Relaxed structures: Pm-3m PbTiO3(100) on Pbam PbZrO3(100)

6 cells of PbTiO3(100) on 1 of PbZrO3(100), with [010] along [001]; the film is strained by +4.2% and +0.1% in the plane and −1.3% along its normal. The learned potential PET-MAD placed the film on the substrate, for up to three pairs of terminations. DFT then relaxed up to 6 Å on each side of the interface, with the rest of the substrate held and the rest of the film rigid, and the same atoms of each slab alone.

The interface (174 O, 58 Pb, 30 Ti and 28 Zr atoms), relaxed in r2SCAN+rVV10:
290
Lattice="8.193 0 0 0 11.8044 0 0 0 53.76" pbc="T T F"
O 0.011 1.425 6.585
O 4.096 1.377 6.648
Zr 2.069 1.296 7.2
Zr 6.126 1.264 7.188
Pb 8.155 4.048 7.343
Pb 4.178 4.566 7.403
Pb 8.129 7.485 8.049
O 6.296 2.93 8.166
O 1.898 2.95 8.212
O 2.515 5.718 8.386
O 5.842 5.673 8.365
O 2.061 11.709 8.476
O 6.102 11.785 8.563
O 6.601 8.797 8.669
O 1.728 8.575 8.894
Pb 3.655 7.378 9.536
O 0.02 4.567 9.562
O 4.118 3.993 9.783
Zr 6.157 10.19 9.949
Zr 2.071 4.438 10.009
Zr 6.132 4.52 10.036
Zr 1.995 10.26 9.969
O 4.073 9.98 10.123
Pb 4.146 1.39 10.325
Pb 8.167 1.464 10.284
O 8.188 10.736 10.395
O 6.383 2.796 11.229
O 1.809 2.853 11.281
O 2.296 5.982 11.322
O 2.432 0.032 11.438
O 5.747 0.02 11.455
O 5.976 5.851 11.495
O 1.865 9.049 11.731
O 6.354 9.026 11.697
O 0 1.11 12.622
Pb 4.096 10.354 12.635
Pb 0 10.284 12.677
O 4.096 1.858 12.765
Zr 2.051 7.371 12.866
Zr 6.142 7.371 12.866
Zr 2.051 1.469 12.966
Zr 6.142 1.469 12.966
O 4.096 7.76 13.068
Pb 0 4.382 13.155
Pb 4.096 4.452 13.198
O 0 7.013 13.21
O 1.786 3.086 14.205
O 6.407 3.086 14.205
O 2.232 0 14.386
O 5.961 0 14.386
O 2.439 5.902 14.386
O 5.754 5.902 14.386
O 1.786 8.718 14.568
O 6.407 8.718 14.568
O 0 4.792 15.562
Pb 0 7.422 15.618
Pb 4.096 7.352 15.575
O 4.096 4.045 15.705
Zr 2.051 10.335 15.806
Zr 6.142 10.335 15.806
Zr 2.051 4.433 15.906
Zr 6.142 4.433 15.906
O 4.096 9.947 16.008
Pb 0 1.52 16.095
Pb 4.096 1.45 16.138
O 0 10.694 16.151
O 1.786 2.816 17.145
O 6.407 2.816 17.145
O 2.439 0 17.327
O 5.754 0 17.327
O 2.232 5.902 17.327
O 5.961 5.902 17.327
O 1.786 8.989 17.508
O 6.407 8.989 17.508
O 0 1.11 18.502
Pb 4.096 10.354 18.515
O 4.096 1.858 18.645
Pb 0 10.284 18.558
Zr 2.051 7.371 18.747
Zr 6.142 7.371 18.747
Zr 2.051 1.469 18.847
Zr 6.142 1.469 18.847
O 4.096 7.76 18.948
Pb 0 4.382 19.035
Pb 4.096 4.452 19.078
O 0 7.013 19.091
O 1.786 3.086 20.085
O 6.407 3.086 20.085
O 2.232 0 20.267
O 5.961 0 20.267
O 2.439 5.902 20.267
O 5.754 5.902 20.267
O 1.786 8.718 20.448
O 6.407 8.718 20.448
O 0 4.792 21.443
Pb 0 7.422 21.498
Pb 4.096 7.352 21.455
O 4.096 4.045 21.585
Zr 2.051 10.335 21.687
Zr 6.142 10.335 21.687
Zr 2.051 4.433 21.787
Zr 6.142 4.433 21.787
O 4.096 9.947 21.889
Pb 0.034 1.524 22.035
Pb 4.172 1.425 22.053
O 0.001 10.618 22.06
O 6.418 2.8 22.984
O 2.184 6.013 23.089
O 2.46 0.034 23.159
O 5.778 0.003 23.198
O 1.685 2.945 23.177
O 5.851 5.829 23.302
O 6.323 9.001 23.415
O 1.869 9.071 23.489
O 0.034 1.037 24.35
Pb 4.04 10.37 24.342
Pb 0.024 10.275 24.42
O 4.146 1.874 24.499
Zr 1.992 7.297 24.6
Zr 6.055 7.379 24.593
Zr 2.113 1.487 24.817
Zr 6.219 1.451 24.775
O 8.132 7.215 24.876
O 4.044 7.729 24.93
Pb 0.33 4.189 25.062
Pb 4.633 4.317 25.108
O 6.444 3.153 25.788
O 2.359 11.659 26.035
O 1.619 2.827 26.139
O 2.214 5.898 26.109
O 6.018 0.054 26.241
O 5.86 6.057 26.268
O 6.524 8.707 26.496
O 1.884 8.617 26.591
Pb 7.802 6.92 27.151
Pb 3.739 7.081 27.196
Zr 2.206 10.341 27.453
Zr 6.304 10.402 27.482
O 4.237 10.025 27.757
O 0.151 10.711 27.849
Pb 0.924 4.508 29.533
Pb 0.459 0.513 29.616
Pb 4.972 4.748 29.622
O 2.201 10.608 29.64
O 6.204 10.591 29.639
Pb 4.682 1.047 29.743
O 2.312 2.739 29.717
O 6.236 2.792 29.716
O 2.124 6.62 29.725
O 6.328 6.629 29.714
Pb 0.545 8.49 29.936
Pb 4.493 8.834 29.891
O 6.285 0.768 31.529
Ti 2.452 2.671 31.548
Ti 6.543 6.692 31.546
O 0.153 10.636 31.476
O 2.163 0.74 31.617
O 4.272 2.611 31.635
O 0.203 2.795 31.585
Ti 6.611 2.756 31.573
O 2.164 4.679 31.614
O 6.223 4.696 31.628
Ti 2.48 6.596 31.561
O 4.279 6.625 31.625
O 2.179 8.648 31.582
O 6.31 8.661 31.616
Ti 2.441 10.646 31.619
O 4.252 10.611 31.597
Ti 6.533 10.623 31.601
O 0.165 6.734 31.657
O 2.185 10.6 33.542
O 6.333 10.628 33.531
Pb 0.5 0.785 33.626
Pb 4.602 0.837 33.589
O 2.185 2.715 33.575
O 6.324 2.699 33.552
Pb 0.535 4.664 33.555
Pb 4.622 4.723 33.559
O 2.21 6.68 33.563
O 6.276 6.672 33.575
Pb 0.507 8.546 33.614
Pb 4.604 8.585 33.624
O 2.321 0.76 35.492
O 6.417 0.76 35.492
O 0.273 2.727 35.492
Ti 2.321 2.727 35.492
O 4.369 2.727 35.492
Ti 6.417 2.727 35.492
O 2.321 4.695 35.492
O 6.417 4.695 35.492
O 0.273 6.662 35.492
Ti 2.321 6.662 35.492
O 4.369 6.662 35.492
Ti 6.417 6.662 35.492
O 2.321 8.63 35.492
O 6.417 8.63 35.492
O 0.273 10.597 35.492
Ti 2.321 10.597 35.492
O 4.369 10.597 35.492
Ti 6.417 10.597 35.492
Pb 0.273 0.76 37.43
Pb 4.369 0.76 37.43
O 2.321 2.727 37.43
O 6.417 2.727 37.43
Pb 0.273 4.695 37.43
Pb 4.369 4.695 37.43
O 2.321 6.662 37.43
O 6.417 6.662 37.43
Pb 0.273 8.63 37.43
Pb 4.369 8.63 37.43
O 2.321 10.597 37.43
O 6.417 10.597 37.43
O 2.321 0.76 39.369
O 6.417 0.76 39.369
O 0.273 2.727 39.369
Ti 2.321 2.727 39.369
O 4.369 2.727 39.369
Ti 6.417 2.727 39.369
O 2.321 4.695 39.369
O 6.417 4.695 39.369
O 0.273 6.662 39.369
Ti 2.321 6.662 39.369
O 4.369 6.662 39.369
Ti 6.417 6.662 39.369
O 2.321 8.63 39.369
O 6.417 8.63 39.369
O 0.273 10.597 39.369
Ti 2.321 10.597 39.369
O 4.369 10.597 39.369
Ti 6.417 10.597 39.369
Pb 0.273 0.76 41.307
Pb 4.369 0.76 41.307
O 2.321 2.727 41.307
O 6.417 2.727 41.307
Pb 0.273 4.695 41.307
Pb 4.369 4.695 41.307
O 2.321 6.662 41.307
O 6.417 6.662 41.307
Pb 0.273 8.63 41.307
Pb 4.369 8.63 41.307
O 2.321 10.597 41.307
O 6.417 10.597 41.307
O 2.426 0.758 43.234
O 6.523 0.758 43.234
O 0.376 2.728 43.211
Ti 2.184 2.733 43.206
O 4.473 2.728 43.211
Ti 6.281 2.733 43.206
O 2.426 4.693 43.234
O 6.523 4.693 43.234
O 0.376 6.663 43.211
Ti 2.184 6.668 43.206
O 4.473 6.663 43.211
Ti 6.281 6.668 43.206
O 2.426 8.627 43.234
O 6.523 8.627 43.234
O 0.376 10.597 43.211
Ti 2.184 10.603 43.206
O 4.473 10.597 43.211
Ti 6.281 10.603 43.206
O 2.429 2.731 45.203
O 6.526 2.731 45.203
O 2.429 6.666 45.203
O 6.526 6.666 45.203
O 2.429 10.601 45.203
O 6.526 10.601 45.203
Pb 0.035 0.743 45.349
Pb 4.131 0.743 45.349
Pb 0.035 4.678 45.349
Pb 4.131 4.678 45.349
Pb 0.035 8.612 45.349
Pb 4.131 8.612 45.349
Ti 2.174 2.704 47.005
Ti 6.27 2.704 47.005
Ti 2.174 6.639 47.005
Ti 6.27 6.639 47.005
Ti 2.174 10.574 47.005
Ti 6.27 10.574 47.005
O 0.397 2.735 47.101
O 4.494 2.735 47.101
O 0.397 6.67 47.101
O 4.494 6.67 47.101
O 0.397 10.604 47.101
O 4.494 10.604 47.101
O 2.423 0.771 47.172
O 6.519 0.771 47.172
O 2.423 4.706 47.172
O 6.519 4.706 47.172
O 2.423 8.64 47.172
O 6.519 8.64 47.172

The strained slab of Pm-3m PbTiO3(100) alone (90 O, 30 Pb and 30 Ti atoms), relaxed in r2SCAN+rVV10:
150
Lattice="8.193 0 0 0 11.8044 0 0 0 30.72" pbc="T T F"
O 2.149 2.728 6.634
O 6.245 2.726 6.634
O 2.15 6.662 6.634
O 6.245 6.662 6.634
O 2.149 10.595 6.634
O 6.245 10.598 6.634
Pb 0.775 0.73 6.657
Pb 4.871 0.732 6.655
Pb 0.775 4.667 6.656
Pb 4.872 4.665 6.657
Pb 0.775 8.6 6.656
Pb 4.871 8.601 6.657
O 2.167 0.76 8.513
O 6.256 0.76 8.514
O 0.185 2.734 8.512
Ti 2.49 2.716 8.483
O 4.282 2.741 8.511
Ti 6.587 2.716 8.484
O 2.162 4.695 8.514
O 6.262 4.694 8.513
O 0.185 6.673 8.512
Ti 2.49 6.651 8.484
O 4.282 6.673 8.512
Ti 6.587 6.651 8.483
O 2.162 8.629 8.514
O 6.261 8.63 8.513
O 0.185 10.611 8.512
Ti 2.491 10.585 8.484
O 4.282 10.604 8.512
Ti 6.586 10.586 8.484
Pb 0.532 0.738 10.52
Pb 4.628 0.738 10.521
O 2.207 2.73 10.476
O 6.303 2.73 10.476
Pb 0.531 4.673 10.521
Pb 4.628 4.673 10.52
O 2.206 6.665 10.476
O 6.304 6.665 10.476
Pb 0.531 8.608 10.521
Pb 4.628 8.608 10.52
O 2.207 10.6 10.476
O 6.303 10.6 10.476
O 2.326 0.757 12.408
O 6.423 0.757 12.408
O 0.278 2.724 12.408
Ti 2.326 2.724 12.408
O 4.374 2.724 12.408
Ti 6.423 2.724 12.408
O 2.326 4.692 12.408
O 6.423 4.692 12.408
O 0.278 6.659 12.408
Ti 2.326 6.659 12.408
O 4.374 6.659 12.408
Ti 6.423 6.659 12.408
O 2.326 8.627 12.408
O 6.423 8.627 12.408
O 0.278 10.594 12.408
Ti 2.326 10.594 12.408
O 4.374 10.594 12.408
Ti 6.423 10.594 12.408
Pb 0.278 0.757 14.347
Pb 4.374 0.757 14.347
O 2.326 2.724 14.347
O 6.423 2.724 14.347
Pb 0.278 4.692 14.347
Pb 4.374 4.692 14.347
O 2.326 6.659 14.347
O 6.423 6.659 14.347
Pb 0.278 8.627 14.347
Pb 4.374 8.627 14.347
O 2.326 10.594 14.347
O 6.423 10.594 14.347
O 2.326 0.757 16.285
O 6.423 0.757 16.285
O 0.278 2.724 16.285
Ti 2.326 2.724 16.285
O 4.374 2.724 16.285
Ti 6.423 2.724 16.285
O 2.326 4.692 16.285
O 6.423 4.692 16.285
O 0.278 6.659 16.285
Ti 2.326 6.659 16.285
O 4.374 6.659 16.285
Ti 6.423 6.659 16.285
O 2.326 8.627 16.285
O 6.423 8.627 16.285
O 0.278 10.594 16.285
Ti 2.326 10.594 16.285
O 4.374 10.594 16.285
Ti 6.423 10.594 16.285
Pb 0.278 0.757 18.223
Pb 4.374 0.757 18.223
O 2.326 2.724 18.223
O 6.423 2.724 18.223
Pb 0.278 4.692 18.223
Pb 4.374 4.692 18.223
O 2.326 6.659 18.223
O 6.423 6.659 18.223
Pb 0.278 8.627 18.223
Pb 4.374 8.627 18.223
O 2.326 10.594 18.223
O 6.423 10.594 18.223
O 2.431 0.755 20.15
O 6.528 0.755 20.15
O 0.382 2.725 20.127
Ti 2.19 2.73 20.122
O 4.478 2.725 20.127
Ti 6.286 2.73 20.122
O 2.431 4.689 20.15
O 6.528 4.689 20.15
O 0.382 6.659 20.127
Ti 2.19 6.665 20.122
O 4.478 6.659 20.127
Ti 6.286 6.665 20.122
O 2.431 8.624 20.15
O 6.528 8.624 20.15
O 0.382 10.594 20.127
Ti 2.19 10.6 20.122
O 4.478 10.594 20.127
Ti 6.286 10.6 20.122
O 2.434 2.728 22.119
O 6.531 2.728 22.119
O 2.434 6.663 22.119
O 6.531 6.663 22.119
O 2.434 10.598 22.119
O 6.531 10.598 22.119
Pb 0.04 0.74 22.265
Pb 4.137 0.74 22.265
Pb 0.04 4.674 22.265
Pb 4.137 4.674 22.265
Pb 0.04 8.609 22.265
Pb 4.137 8.609 22.265
Ti 2.179 2.701 23.922
Ti 6.275 2.701 23.922
Ti 2.179 6.636 23.922
Ti 6.275 6.636 23.922
Ti 2.179 10.57 23.922
Ti 6.275 10.57 23.922
O 0.403 2.732 24.017
O 4.499 2.732 24.017
O 0.403 6.667 24.017
O 4.499 6.667 24.017
O 0.403 10.601 24.017
O 4.499 10.601 24.017
O 2.428 0.768 24.088
O 6.525 0.768 24.088
O 2.428 4.703 24.088
O 6.525 4.703 24.088
O 2.428 8.637 24.088
O 6.525 8.637 24.088
